Relaxed crystal structures

NiV2S4 (C2/m), relaxed in r2SCAN:
{"group": "C2/m", "cell": {"a": 12.39, "b": 3.44, "c": 5.863, "beta": 115.76}, "sites": [["Ni", "2a", 0, 0, 0], ["V", "4i", 0.2623, 0, 0.2965], ["S", "4i", 0.1158, 0, 0.4477], ["S", "4i", 0.3655, 0, 0.0216]]}

Co2VAl (Fm-3m), relaxed in r2SCAN:
{"group": "Fm-3m", "cell": {"a": 5.72}, "sites": [["Co", "8c", 0.25, 0.25, 0.25], ["V", "4a", 0, 0, 0], ["Al", "4b", 0.5, 0.5, 0.5]]}

V5Se8 (C2/m), relaxed in r2SCAN:
{"group": "C2/m", "cell": {"a": 11.834, "b": 7.285, "c": 8.411, "beta": 133.39}, "sites": [["V", "2a", 0, 0, 0], ["V", "4h", 0, 0.2844, 0.5], ["V", "4i", 0.2834, 0, 0.0444], ["Se", "4i", 0.0108, 0, 0.317], ["Se", "4i", 0.4362, 0, 0.6554], ["Se", "8j", 0.2096, 0.2473, 0.1675]]}

VMn2B4 (Immm), relaxed in r2SCAN:
{"group": "Immm", "cell": {"a": 2.956, "b": 3.023, "c": 12.762}, "sites": [["V", "2a", 0, 0, 0], ["Mn", "4j", 0.5, 0, 0.1862], ["B", "4i", 0, 0, 0.4323], ["B", "4j", 0.5, 0, 0.3582]]}

KV3Se3 (P21/m), relaxed in r2SCAN:
{"group": "P2_1/m", "cell": {"a": 9.147, "b": 4.423, "c": 9.043, "beta": 119.3}, "sites": [["K", "2e", 0.1651, 0.25, 0.3135], ["V", "2e", 0.3815, 0.25, 0.023], ["V", "2e", 0.4684, 0.25, 0.796], ["V", "2e", 0.7078, 0.25, 0.1725], ["Se", "2e", 0.1524, 0.25, 0.7022], ["Se", "2e", 0.5664, 0.25, 0.3558], ["Se", "2e", 0.7822, 0.25, 0.9403]]}
